Relaxed crystal structures

La4AsO4I (P4/mmm), relaxed in r2SCAN+rVV10:
{"group": "P4/mmm", "cell": {"a": 4.096, "c": 13.059}, "sites": [["I", "1a", 0, 0, 0], ["La", "2h", 0.5, 0.5, 0.1813], ["O", "4i", 0, 0.5, 0.258], ["La", "2g", 0, 0, 0.3653], ["As", "1d", 0.5, 0.5, 0.5]]}

LaThN2Br (I4mm), relaxed in r2SCAN+rVV10:
{"group": "I4mm", "cell": {"a": 4.12, "c": 13.154}, "sites": [["Br", "2a", 0, 0, 0], ["La", "2a", 0, 0, 0.336], ["Th", "2a", 0, 0, 0.6685], ["N", "4b", 0, 0.5, 0.2443]]}

LaThN2I (I4mm), relaxed in r2SCAN+rVV10:
{"group": "I4mm", "cell": {"a": 4.18, "c": 13.675}, "sites": [["I", "2a", 0, 0, 0], ["La", "2a", 0, 0, 0.3299], ["Th", "2a", 0, 0, 0.6727], ["N", "4b", 0, 0.5, 0.2435]]}

LaYO2Te (P4/nmm), relaxed in r2SCAN+rVV10:
{"group": "P4/nmm", "origin": 2, "cell": {"a": 4.009, "c": 12.766}, "sites": [["O", "2a", 0.75, 0.25, 0], ["O", "2b", 0.75, 0.25, 0.5], ["La", "2c", 0.25, 0.25, 0.0975], ["Y", "2c", 0.25, 0.25, 0.4189], ["Te", "2c", 0.25, 0.25, 0.7375]]}

LaLuO2Te (P4/nmm), relaxed in r2SCAN+rVV10:
{"group": "P4/nmm", "origin": 2, "cell": {"a": 3.967, "c": 12.671}, "sites": [["O", "2a", 0.75, 0.25, 0], ["O", "2b", 0.75, 0.25, 0.5], ["La", "2c", 0.25, 0.25, 0.0997], ["Lu", "2c", 0.25, 0.25, 0.4216], ["Te", "2c", 0.25, 0.25, 0.7331]]}

La4O4TeS (P4/mmm), relaxed in r2SCAN+rVV10:
{"group": "P4/mmm", "cell": {"a": 4.032, "c": 12.805}, "sites": [["Te", "1a", 0, 0, 0], ["La", "2h", 0.5, 0.5, 0.1627], ["O", "4i", 0, 0.5, 0.259], ["La", "2g", 0, 0, 0.3553], ["S", "1d", 0.5, 0.5, 0.5]]}

La4PoO4Se (P4/mmm), relaxed in r2SCAN+rVV10:
{"group": "P4/mmm", "cell": {"a": 4.081, "c": 12.976}, "sites": [["Po", "1a", 0, 0, 0], ["La", "2h", 0.5, 0.5, 0.165], ["O", "4i", 0, 0.5, 0.2583], ["La", "2g", 0, 0, 0.3517], ["Se", "1d", 0.5, 0.5, 0.5]]}

LaThN2Cl (P3m1), relaxed in r2SCAN:
{"group": "P3m1", "cell": {"a": 4.054, "c": 7.36}, "sites": [["Cl", "1a", 0, 0, 0], ["La", "1b", "1/3", "2/3", 0.3052], ["N", "1b", "1/3", "2/3", 0.6476], ["Th", "1c", "2/3", "1/3", 0.6923], ["N", "1c", "2/3", "1/3", 0.387]]}

LaThN2Br (P3m1), relaxed in r2SCAN:
{"group": "P3m1", "cell": {"a": 4.066, "c": 7.702}, "sites": [["Br", "1a", 0, 0, 0], ["La", "1b", "1/3", "2/3", 0.3139], ["N", "1b", "1/3", "2/3", 0.641], ["Th", "1c", "2/3", "1/3", 0.6832], ["N", "1c", "2/3", "1/3", 0.3917]]}

LaThN2Br (P3m1), relaxed in r2SCAN+rVV10:
{"group": "P3m1", "cell": {"a": 4.053, "c": 7.632}, "sites": [["Br", "1a", 0, 0, 0], ["La", "1b", "1/3", "2/3", 0.3122], ["N", "1b", "1/3", "2/3", 0.6421], ["Th", "1c", "2/3", "1/3", 0.6849], ["N", "1c", "2/3", "1/3", 0.3904]]}

LaThN2Br (P2/m), relaxed in r2SCAN+rVV10:
{"group": "P2/m", "cell": {"a": 7.038, "b": 4.051, "c": 7.616, "beta": 90.13}, "sites": [["Br", "1a", 0, 0, 0], ["Br", "1e", 0.5, 0.5, 0], ["La", "2m", 0.3338, 0, 0.3076], ["Th", "2n", 0.8328, 0.5, 0.3198], ["N", "2m", 0.3237, 0, 0.6298], ["N", "2n", 0.8422, 0.5, 0.6221]]}

LaThN2Br (C2/m), relaxed in r2SCAN+rVV10:
{"group": "I2/m", "cell": {"a": 7.041, "b": 4.05, "c": 15.229, "beta": 90.14}, "sites": [["Br", "4i", 0.0038, 0, 0.2491], ["La", "4i", 0.3337, 0, 0.9038], ["Th", "4i", 0.3327, 0, 0.4099], ["N", "4i", 0.324, 0, 0.0647], ["N", "4i", 0.3422, 0, 0.5612]]}
